Relaxed structures from a DFT study of the reaction W(CO)5* → W(CO)4* + CO* (further dissociation; following W(CO)6 → W(CO)5* + CO*; the grafted W is bonded to four Rh of the surface) on bare Rh(111)

They can include metastable forms and reference structures, such as a clean host or a free molecule. Learned potentials proposed many of the starting structures, and made any amorphous part.

A slab (C6O6Rh64W, net moment 2 μB), relaxed in r2SCAN+rVV10 with the first 32 atoms held:
77
Lattice="10.7142 0 0 -5.3571 9.2788 0 0 0 25" pbc="T T F"
Rh 0 1.546 6
Rh 2.679 1.546 6
Rh 5.357 1.546 6
Rh 8.036 1.546 6
Rh -1.339 3.866 6
Rh 1.339 3.866 6
Rh 4.018 3.866 6
Rh 6.696 3.866 6
Rh -2.679 6.186 6
Rh 0 6.186 6
Rh 2.679 6.186 6
Rh 5.357 6.186 6
Rh -4.018 8.506 6
Rh -1.339 8.506 6
Rh 1.339 8.506 6
Rh 4.018 8.506 6
Rh 1.339 0.773 8.187
Rh 4.018 0.773 8.187
Rh 6.696 0.773 8.187
Rh 9.375 0.773 8.187
Rh 0 3.093 8.187
Rh 2.679 3.093 8.187
Rh 5.357 3.093 8.187
Rh 8.036 3.093 8.187
Rh -1.339 5.413 8.187
Rh 1.339 5.413 8.187
Rh 4.018 5.413 8.187
Rh 6.696 5.413 8.187
Rh -2.679 7.732 8.187
Rh 0 7.732 8.187
Rh 2.679 7.732 8.187
Rh 5.357 7.732 8.187
Rh 8.032 0 10.34
Rh 10.708 0.005 10.346
Rh -1.335 2.332 10.314
Rh 4.002 2.332 10.309
Rh 6.687 2.319 10.331
Rh 0.002 4.651 10.335
Rh 4.021 6.948 10.339
Rh 6.693 6.95 10.335
Rh -1.337 6.951 10.34
Rh -2.675 9.278 10.331
Rh 5.372 0.002 10.351
Rh 1.33 2.315 10.362
Rh 2.681 4.643 10.352
Rh 5.369 4.625 10.353
Rh 8.017 4.621 10.352
Rh 1.341 6.976 10.365
Rh 2.677 1.508 12.48
Rh 5.276 1.525 12.466
Rh 8.13 1.527 12.485
Rh -1.317 3.888 12.472
Rh -2.687 6.171 12.496
Rh -0.027 6.209 12.494
Rh 5.401 6.178 12.493
Rh -4.01 8.486 12.487
Rh -1.351 8.48 12.49
Rh 4.028 8.45 12.48
Rh 0.043 1.551 12.556
Rh 4.037 3.848 12.555
Rh 1.321 3.864 12.569
Rh 2.686 6.215 12.578
Rh 6.701 3.815 12.736
Rh 1.337 8.532 12.737
C 2.678 4.636 13.907
C 8.776 1.537 14.445
W 6.696 1.558 14.626
O -0.775 1.525 14.729
C 6.649 3.676 14.866
C 1.299 8.725 14.89
O 2.717 4.62 15.087
C 4.721 1.53 15.191
O 6.601 4.649 15.509
O 1.244 7.762 15.544
O 3.65 1.493 15.599
C 7.195 1.564 16.605
O 7.515 1.568 17.696

A slab (C6O6Rh64W, net moment 1.3 μB), relaxed in r2SCAN+rVV10 with the first 32 atoms held:
77
Lattice="10.7142 0 0 -5.3571 9.2788 0 0 0 25" pbc="T T F"
Rh 0 1.546 6
Rh 2.679 1.546 6
Rh 5.357 1.546 6
Rh 8.036 1.546 6
Rh -1.339 3.866 6
Rh 1.339 3.866 6
Rh 4.018 3.866 6
Rh 6.696 3.866 6
Rh -2.679 6.186 6
Rh 0 6.186 6
Rh 2.679 6.186 6
Rh 5.357 6.186 6
Rh -4.018 8.506 6
Rh -1.339 8.506 6
Rh 1.339 8.506 6
Rh 4.018 8.506 6
Rh 1.339 0.773 8.187
Rh 4.018 0.773 8.187
Rh 6.696 0.773 8.187
Rh 9.375 0.773 8.187
Rh 0 3.093 8.187
Rh 2.679 3.093 8.187
Rh 5.357 3.093 8.187
Rh 8.036 3.093 8.187
Rh -1.339 5.413 8.187
Rh 1.339 5.413 8.187
Rh 4.018 5.413 8.187
Rh 6.696 5.413 8.187
Rh -2.679 7.732 8.187
Rh 0 7.732 8.187
Rh 2.679 7.732 8.187
Rh 5.357 7.732 8.187
Rh -0.003 0.008 10.333
Rh 5.35 0.007 10.331
Rh 8.033 0.002 10.343
Rh -1.332 2.31 10.348
Rh 1.353 2.318 10.346
Rh 4.029 2.312 10.336
Rh 6.686 2.322 10.332
Rh 0.004 4.637 10.333
Rh 2.686 4.629 10.344
Rh 8.024 4.634 10.338
Rh -1.34 6.971 10.338
Rh 1.352 6.957 10.35
Rh 4.009 6.958 10.334
Rh 6.69 6.963 10.34
Rh 2.678 0.018 10.355
Rh 5.341 4.631 10.354
Rh 5.369 1.539 12.5
Rh -0.008 1.564 12.503
Rh -1.354 3.876 12.495
Rh 1.294 3.891 12.474
Rh 6.712 3.877 12.503
Rh -2.679 6.186 12.493
Rh -0.016 6.194 12.496
Rh 2.659 6.184 12.507
Rh 5.369 6.204 12.488
Rh -4.027 8.488 12.489
Rh -1.341 8.486 12.501
Rh 2.637 1.537 12.637
Rh 8.027 1.579 12.565
Rh 4.005 3.908 12.627
Rh 1.307 8.498 12.565
Rh 4.034 8.497 12.562
C 2.69 9.274 13.908
C 2.123 1.593 14.585
C 3.677 4.337 14.571
W 4.17 2.252 14.748
O 3.336 5.362 15.047
O 8.018 0.013 15.089
O 1.084 1.351 15.086
C 4.617 0.389 15.463
C 5.999 2.812 15.466
O 7.003 3.103 15.93
O -0.485 8.655 15.929
C 3.435 2.676 16.582
O 2.96 2.949 17.582

A slab (C6O6Rh64W, net moment 1.9 μB), relaxed in r2SCAN+rVV10 with the first 32 atoms held:
77
Lattice="10.7142 0 0 -5.3571 9.2788 0 0 0 25" pbc="T T F"
Rh 0 1.546 6
Rh 2.679 1.546 6
Rh 5.357 1.546 6
Rh 8.036 1.546 6
Rh -1.339 3.866 6
Rh 1.339 3.866 6
Rh 4.018 3.866 6
Rh 6.696 3.866 6
Rh -2.679 6.186 6
Rh 0 6.186 6
Rh 2.679 6.186 6
Rh 5.357 6.186 6
Rh -4.018 8.506 6
Rh -1.339 8.506 6
Rh 1.339 8.506 6
Rh 4.018 8.506 6
Rh 1.339 0.773 8.187
Rh 4.018 0.773 8.187
Rh 6.696 0.773 8.187
Rh 9.375 0.773 8.187
Rh 0 3.093 8.187
Rh 2.679 3.093 8.187
Rh 5.357 3.093 8.187
Rh 8.036 3.093 8.187
Rh -1.339 5.413 8.187
Rh 1.339 5.413 8.187
Rh 4.018 5.413 8.187
Rh 6.696 5.413 8.187
Rh -2.679 7.732 8.187
Rh 0 7.732 8.187
Rh 2.679 7.732 8.187
Rh 5.357 7.732 8.187
Rh 0.002 0.006 10.343
Rh 8.028 0 10.328
Rh 1.338 2.324 10.337
Rh 4.023 2.328 10.336
Rh 9.367 2.323 10.345
Rh 5.367 4.647 10.302
Rh 8.038 4.632 10.348
Rh -1.329 6.953 10.338
Rh 1.337 6.963 10.344
Rh 4.01 6.957 10.335
Rh -2.672 9.271 10.308
Rh 5.353 0.03 10.355
Rh 6.68 2.316 10.363
Rh 0.025 4.629 10.357
Rh 2.675 4.628 10.353
Rh -4.018 6.973 10.363
Rh -0.036 1.549 12.476
Rh 2.602 1.473 12.478
Rh 4.043 3.943 12.472
Rh -2.672 6.202 12.497
Rh 0.001 6.179 12.498
Rh 2.663 6.213 12.496
Rh 5.358 6.186 12.483
Rh -1.332 8.478 12.467
Rh 1.331 8.529 12.497
Rh 3.993 8.513 12.485
Rh 8.004 1.531 12.577
Rh -1.33 3.88 12.577
Rh 6.68 3.888 12.553
Rh -4.045 8.462 12.556
Rh 1.363 3.861 12.735
Rh 5.277 1.549 12.751
C 8.026 3.096 13.937
C 2.246 0.923 14.446
W 3.324 2.694 14.625
O -3.693 9.191 14.72
C 1.532 3.863 14.843
C 5.071 1.524 14.899
O 8.016 3.126 15.115
C 4.384 4.362 15.184
O 5.846 0.927 15.532
O 0.754 4.421 15.513
O 4.957 5.267 15.597
C 3.009 2.351 16.612
O 2.81 2.132 17.711

A slab (C6O6Rh64W, net moment 1.5 μB), relaxed in r2SCAN+rVV10 with the first 32 atoms held:
77
Lattice="10.7142 0 0 -5.3571 9.2788 0 0 0 25" pbc="T T F"
Rh 0 1.546 6
Rh 2.679 1.546 6
Rh 5.357 1.546 6
Rh 8.036 1.546 6
Rh -1.339 3.866 6
Rh 1.339 3.866 6
Rh 4.018 3.866 6
Rh 6.696 3.866 6
Rh -2.679 6.186 6
Rh 0 6.186 6
Rh 2.679 6.186 6
Rh 5.357 6.186 6
Rh -4.018 8.506 6
Rh -1.339 8.506 6
Rh 1.339 8.506 6
Rh 4.018 8.506 6
Rh 1.339 0.773 8.187
Rh 4.018 0.773 8.187
Rh 6.696 0.773 8.187
Rh 9.375 0.773 8.187
Rh 0 3.093 8.187
Rh 2.679 3.093 8.187
Rh 5.357 3.093 8.187
Rh 8.036 3.093 8.187
Rh -1.339 5.413 8.187
Rh 1.339 5.413 8.187
Rh 4.018 5.413 8.187
Rh 6.696 5.413 8.187
Rh -2.679 7.732 8.187
Rh 0 7.732 8.187
Rh 2.679 7.732 8.187
Rh 5.357 7.732 8.187
Rh 2.683 0.006 10.335
Rh 1.351 2.318 10.339
Rh 6.688 2.33 10.333
Rh 9.367 2.316 10.344
Rh -0.007 4.635 10.35
Rh 2.681 4.635 10.348
Rh 5.338 4.643 10.313
Rh -1.336 6.963 10.34
Rh 1.333 6.958 10.332
Rh 6.694 6.956 10.332
Rh 2.667 9.272 10.323
Rh 5.349 9.276 10.344
Rh 5.361 0.025 10.359
Rh 4.034 2.316 10.356
Rh 8.032 4.626 10.351
Rh 4.017 6.968 10.363
Rh 2.686 1.51 12.493
Rh 8.09 1.49 12.515
Rh 0.041 1.559 12.479
Rh 6.678 3.921 12.493
Rh -2.672 6.194 12.496
Rh -0.035 6.192 12.49
Rh 5.392 6.197 12.485
Rh -4.002 8.501 12.486
Rh -1.34 8.502 12.496
Rh 1.327 8.465 12.476
Rh 1.308 3.847 12.57
Rh -1.352 3.86 12.563
Rh 4.029 3.865 12.556
Rh 2.667 6.201 12.568
Rh 4.032 8.469 12.557
Rh 5.377 1.553 12.743
C 2.668 4.637 13.908
C 8.373 0.886 14.468
C 5.137 1.637 14.672
W 7.246 2.627 14.703
O 3.639 9.179 14.738
O 2.677 4.619 15.09
C 6.259 4.318 15.314
O 4.306 1.366 15.446
C -1.823 3.565 15.384
O 5.771 5.268 15.73
O -0.921 4.097 15.861
C 7.006 1.854 16.557
O 6.862 1.373 17.581

A slab (C6O6Rh64W, net moment 2 μB), relaxed in r2SCAN+rVV10 with the first 32 atoms held:
77
Lattice="10.7142 0 0 -5.3571 9.2788 0 0 0 25" pbc="T T F"
Rh 0 1.546 6
Rh 2.679 1.546 6
Rh 5.357 1.546 6
Rh 8.036 1.546 6
Rh -1.339 3.866 6
Rh 1.339 3.866 6
Rh 4.018 3.866 6
Rh 6.696 3.866 6
Rh -2.679 6.186 6
Rh 0 6.186 6
Rh 2.679 6.186 6
Rh 5.357 6.186 6
Rh -4.018 8.506 6
Rh -1.339 8.506 6
Rh 1.339 8.506 6
Rh 4.018 8.506 6
Rh 1.339 0.773 8.187
Rh 4.018 0.773 8.187
Rh 6.696 0.773 8.187
Rh 9.375 0.773 8.187
Rh 0 3.093 8.187
Rh 2.679 3.093 8.187
Rh 5.357 3.093 8.187
Rh 8.036 3.093 8.187
Rh -1.339 5.413 8.187
Rh 1.339 5.413 8.187
Rh 4.018 5.413 8.187
Rh 6.696 5.413 8.187
Rh -2.679 7.732 8.187
Rh 0 7.732 8.187
Rh 2.679 7.732 8.187
Rh 5.357 7.732 8.187
Rh 2.685 0.007 10.335
Rh 10.707 0.002 10.346
Rh -1.341 2.323 10.34
Rh 1.35 2.323 10.338
Rh 6.692 2.328 10.331
Rh 5.338 4.648 10.308
Rh -4.015 6.956 10.332
Rh -1.331 6.961 10.34
Rh 1.33 6.951 10.336
Rh 2.671 9.269 10.314
Rh 5.364 0.025 10.352
Rh 4.036 2.316 10.353
Rh -0.014 4.629 10.366
Rh 2.676 4.636 10.352
Rh 8.042 4.626 10.35
Rh 4.017 6.969 10.363
Rh 2.708 1.513 12.494
Rh 8.101 1.476 12.483
Rh 0.053 1.566 12.479
Rh 6.675 3.947 12.464
Rh -2.662 6.209 12.49
Rh -0.033 6.197 12.495
Rh 5.39 6.207 12.481
Rh -3.996 8.509 12.486
Rh -1.33 8.521 12.496
Rh 1.332 8.476 12.473
Rh 1.319 3.846 12.578
Rh 4.044 3.859 12.555
Rh 2.672 6.203 12.569
Rh 4.036 8.467 12.558
Rh 5.405 1.569 12.738
Rh -1.363 3.857 12.749
C 2.682 4.643 13.907
C 8.419 0.914 14.448
W 7.361 2.703 14.625
O 3.652 9.189 14.726
C 5.506 1.69 14.872
C -1.54 3.817 14.871
O 2.717 4.616 15.087
C 6.401 4.429 15.192
O 4.638 1.245 15.513
O -0.752 4.356 15.541
O 5.899 5.376 15.602
C 7.621 2.287 16.605
O 7.789 2.019 17.698

A slab (C6O6Rh64W, net moment 1.5 μB), relaxed in r2SCAN+rVV10 with the first 32 atoms held:
77
Lattice="10.7142 0 0 -5.3571 9.2788 0 0 0 25" pbc="T T F"
Rh 0 1.546 6
Rh 2.679 1.546 6
Rh 5.357 1.546 6
Rh 8.036 1.546 6
Rh -1.339 3.866 6
Rh 1.339 3.866 6
Rh 4.018 3.866 6
Rh 6.696 3.866 6
Rh -2.679 6.186 6
Rh 0 6.186 6
Rh 2.679 6.186 6
Rh 5.357 6.186 6
Rh -4.018 8.506 6
Rh -1.339 8.506 6
Rh 1.339 8.506 6
Rh 4.018 8.506 6
Rh 1.339 0.773 8.187
Rh 4.018 0.773 8.187
Rh 6.696 0.773 8.187
Rh 9.375 0.773 8.187
Rh 0 3.093 8.187
Rh 2.679 3.093 8.187
Rh 5.357 3.093 8.187
Rh 8.036 3.093 8.187
Rh -1.339 5.413 8.187
Rh 1.339 5.413 8.187
Rh 4.018 5.413 8.187
Rh 6.696 5.413 8.187
Rh -2.679 7.732 8.187
Rh 0 7.732 8.187
Rh 2.679 7.732 8.187
Rh 5.357 7.732 8.187
Rh 2.685 0.005 10.346
Rh 10.711 0.001 10.346
Rh -1.341 2.322 10.34
Rh 1.341 2.323 10.326
Rh 6.69 2.326 10.331
Rh -0.002 4.637 10.343
Rh 5.341 4.647 10.315
Rh 8.039 4.627 10.349
Rh -4.014 6.958 10.337
Rh -1.337 6.952 10.331
Rh 1.334 6.954 10.332
Rh 2.669 9.27 10.32
Rh 5.358 0.012 10.353
Rh 4.024 2.318 10.352
Rh 2.683 4.634 10.352
Rh 4.02 6.969 10.364
Rh 8.069 1.517 12.507
Rh 0.051 1.558 12.478
Rh 6.688 3.881 12.499
Rh -2.669 6.2 12.497
Rh -0.03 6.193 12.485
Rh 5.395 6.186 12.484
Rh -4.028 8.486 12.49
Rh 1.35 8.465 12.477
Rh 2.675 1.518 12.562
Rh 1.315 3.849 12.566
Rh -1.343 3.864 12.574
Rh 4.046 3.874 12.567
Rh 2.671 6.205 12.569
Rh -1.331 8.484 12.568
Rh 4.021 8.482 12.557
Rh 5.386 1.551 12.661
C 2.681 4.642 13.911
C 4.029 0.791 13.974
C 8.495 1.012 14.492
W 7.6 2.874 14.662
O 3.649 9.241 14.749
O 3.934 0.726 15.147
O 2.696 4.626 15.091
C 6.64 4.573 15.293
C -1.491 3.56 15.584
O 6.104 5.491 15.723
O -0.547 3.956 16.105
C 6.778 2.045 16.314
O 6.294 1.539 17.216

A slab (C6O6Rh64W, net moment 1.7 μB), relaxed in r2SCAN+rVV10 with the first 32 atoms held:
77
Lattice="10.7142 0 0 -5.3571 9.2788 0 0 0 25" pbc="T T F"
Rh 0 1.546 6
Rh 2.679 1.546 6
Rh 5.357 1.546 6
Rh 8.036 1.546 6
Rh -1.339 3.866 6
Rh 1.339 3.866 6
Rh 4.018 3.866 6
Rh 6.696 3.866 6
Rh -2.679 6.186 6
Rh 0 6.186 6
Rh 2.679 6.186 6
Rh 5.357 6.186 6
Rh -4.018 8.506 6
Rh -1.339 8.506 6
Rh 1.339 8.506 6
Rh 4.018 8.506 6
Rh 1.339 0.773 8.187
Rh 4.018 0.773 8.187
Rh 6.696 0.773 8.187
Rh 9.375 0.773 8.187
Rh 0 3.093 8.187
Rh 2.679 3.093 8.187
Rh 5.357 3.093 8.187
Rh 8.036 3.093 8.187
Rh -1.339 5.413 8.187
Rh 1.339 5.413 8.187
Rh 4.018 5.413 8.187
Rh 6.696 5.413 8.187
Rh -2.679 7.732 8.187
Rh 0 7.732 8.187
Rh 2.679 7.732 8.187
Rh 5.357 7.732 8.187
Rh 2.685 0.003 10.334
Rh 5.357 0.014 10.341
Rh 10.71 0 10.346
Rh 1.349 2.324 10.332
Rh 6.687 2.33 10.337
Rh 9.373 2.32 10.337
Rh 0.002 4.638 10.343
Rh 2.681 4.636 10.35
Rh 5.335 4.64 10.329
Rh 8.034 4.628 10.347
Rh -1.339 6.959 10.338
Rh 1.337 6.954 10.332
Rh 6.695 6.952 10.338
Rh 2.672 9.269 10.32
Rh 4.024 2.322 10.354
Rh 4.024 6.968 10.362
Rh 8.074 1.519 12.511
Rh 0.05 1.559 12.48
Rh 6.705 3.896 12.512
Rh -2.675 6.194 12.499
Rh -0.033 6.192 12.486
Rh 5.386 6.183 12.488
Rh -4.007 8.5 12.488
Rh -1.336 8.475 12.486
Rh 1.327 8.487 12.474
Rh 2.665 1.502 12.565
Rh 5.392 1.527 12.632
Rh -1.342 3.866 12.568
Rh 1.294 3.864 12.568
Rh 2.673 6.211 12.557
Rh 4.023 8.482 12.561
Rh 4.022 3.862 12.66
C 4.04 2.163 13.977
C 2.615 4.742 13.951
C 8.533 1.007 14.477
W 7.682 2.892 14.668
O 3.662 9.219 14.727
O 2.538 4.775 15.125
O 3.963 2.104 15.153
C 6.679 4.571 15.272
C -1.391 3.624 15.502
O 6.103 5.47 15.693
O -0.442 4.048 15.997
C 6.998 2.115 16.411
O 6.594 1.64 17.366

A slab (C6O6Rh64W, net moment 1.8 μB), relaxed in r2SCAN+rVV10 with the first 32 atoms held:
77
Lattice="10.7142 0 0 -5.3571 9.2788 0 0 0 25" pbc="T T F"
Rh 0 1.546 6
Rh 2.679 1.546 6
Rh 5.357 1.546 6
Rh 8.036 1.546 6
Rh -1.339 3.866 6
Rh 1.339 3.866 6
Rh 4.018 3.866 6
Rh 6.696 3.866 6
Rh -2.679 6.186 6
Rh 0 6.186 6
Rh 2.679 6.186 6
Rh 5.357 6.186 6
Rh -4.018 8.506 6
Rh -1.339 8.506 6
Rh 1.339 8.506 6
Rh 4.018 8.506 6
Rh 1.339 0.773 8.187
Rh 4.018 0.773 8.187
Rh 6.696 0.773 8.187
Rh 9.375 0.773 8.187
Rh 0 3.093 8.187
Rh 2.679 3.093 8.187
Rh 5.357 3.093 8.187
Rh 8.036 3.093 8.187
Rh -1.339 5.413 8.187
Rh 1.339 5.413 8.187
Rh 4.018 5.413 8.187
Rh 6.696 5.413 8.187
Rh -2.679 7.732 8.187
Rh 0 7.732 8.187
Rh 2.679 7.732 8.187
Rh 5.357 7.732 8.187
Rh 2.684 0.005 10.332
Rh 10.708 0 10.344
Rh 1.351 2.32 10.334
Rh 9.368 2.318 10.335
Rh -0.004 4.636 10.347
Rh 5.342 4.647 10.313
Rh 8.03 4.624 10.348
Rh -4.016 6.956 10.333
Rh -1.334 6.962 10.339
Rh 1.335 6.957 10.334
Rh 2.67 9.271 10.322
Rh 5.363 0.018 10.354
Rh 4.029 2.318 10.351
Rh 6.674 2.318 10.368
Rh 2.683 4.636 10.35
Rh 4.021 6.97 10.367
Rh 2.673 1.514 12.485
Rh 8.084 1.514 12.52
Rh 0.05 1.563 12.48
Rh 6.692 3.9 12.512
Rh -2.669 6.2 12.498
Rh -0.029 6.191 12.486
Rh 5.395 6.193 12.483
Rh -4.006 8.5 12.485
Rh -1.343 8.49 12.491
Rh 1.337 8.469 12.478
Rh -1.34 3.868 12.568
Rh 1.318 3.852 12.571
Rh 4.044 3.867 12.557
Rh 2.674 6.204 12.569
Rh 4.025 8.477 12.562
Rh 5.361 1.539 12.786
C 2.685 4.643 13.91
C 8.586 1.018 14.468
C 4.887 1.361 14.537
W 7.736 2.912 14.67
O 3.693 9.223 14.733
O 2.723 4.62 15.089
C 6.646 4.545 15.244
C -1.334 3.794 15.318
O 4.531 1.228 15.624
O 6.028 5.42 15.658
O -0.4 4.309 15.758
C 7.421 2.233 16.555
O 7.25 1.815 17.603

A slab (C6O6Rh64W, net moment 1.9 μB), relaxed in r2SCAN+rVV10 with the first 32 atoms held:
77
Lattice="10.7142 0 0 -5.3571 9.2788 0 0 0 25" pbc="T T F"
Rh 0 1.546 6
Rh 2.679 1.546 6
Rh 5.357 1.546 6
Rh 8.036 1.546 6
Rh -1.339 3.866 6
Rh 1.339 3.866 6
Rh 4.018 3.866 6
Rh 6.696 3.866 6
Rh -2.679 6.186 6
Rh 0 6.186 6
Rh 2.679 6.186 6
Rh 5.357 6.186 6
Rh -4.018 8.506 6
Rh -1.339 8.506 6
Rh 1.339 8.506 6
Rh 4.018 8.506 6
Rh 1.339 0.773 8.187
Rh 4.018 0.773 8.187
Rh 6.696 0.773 8.187
Rh 9.375 0.773 8.187
Rh 0 3.093 8.187
Rh 2.679 3.093 8.187
Rh 5.357 3.093 8.187
Rh 8.036 3.093 8.187
Rh -1.339 5.413 8.187
Rh 1.339 5.413 8.187
Rh 4.018 5.413 8.187
Rh 6.696 5.413 8.187
Rh -2.679 7.732 8.187
Rh 0 7.732 8.187
Rh 2.679 7.732 8.187
Rh 5.357 7.732 8.187
Rh 0 0.003 10.33
Rh 2.69 0.007 10.349
Rh 5.361 0.001 10.328
Rh 8.027 0.015 10.345
Rh 1.338 2.321 10.331
Rh 6.695 2.331 10.321
Rh 9.363 2.322 10.349
Rh -2.676 4.641 10.332
Rh 2.685 4.633 10.35
Rh 1.344 6.951 10.335
Rh 4.015 6.954 10.334
Rh 6.692 6.951 10.333
Rh 4.023 2.331 10.362
Rh -0.002 4.636 10.352
Rh 5.341 4.619 10.366
Rh -1.344 6.97 10.364
Rh -0.008 1.513 12.485
Rh 5.32 1.493 12.526
Rh 2.636 1.551 12.481
Rh 6.717 3.924 12.513
Rh -2.71 6.202 12.487
Rh 2.701 6.215 12.486
Rh 5.357 6.206 12.492
Rh -4.033 8.507 12.487
Rh 1.357 8.47 12.48
Rh 4.021 8.505 12.49
Rh 8.051 1.539 12.551
Rh 1.343 3.847 12.566
Rh -1.357 3.852 12.576
Rh 0 6.206 12.569
Rh -1.356 8.477 12.562
Rh 4.012 3.877 12.778
C 0.005 4.645 13.914
C 5.198 0.804 14.436
C 3.649 4.11 14.549
W 6.506 2.44 14.632
O -0.873 9.171 14.748
O 0.002 4.633 15.096
C 8.149 1.483 15.171
C 7.265 4.242 15.22
O 9.087 0.934 15.571
O 3.396 4.282 15.658
O 7.61 5.25 15.65
C 5.923 2.227 16.565
O 5.575 2.079 17.641
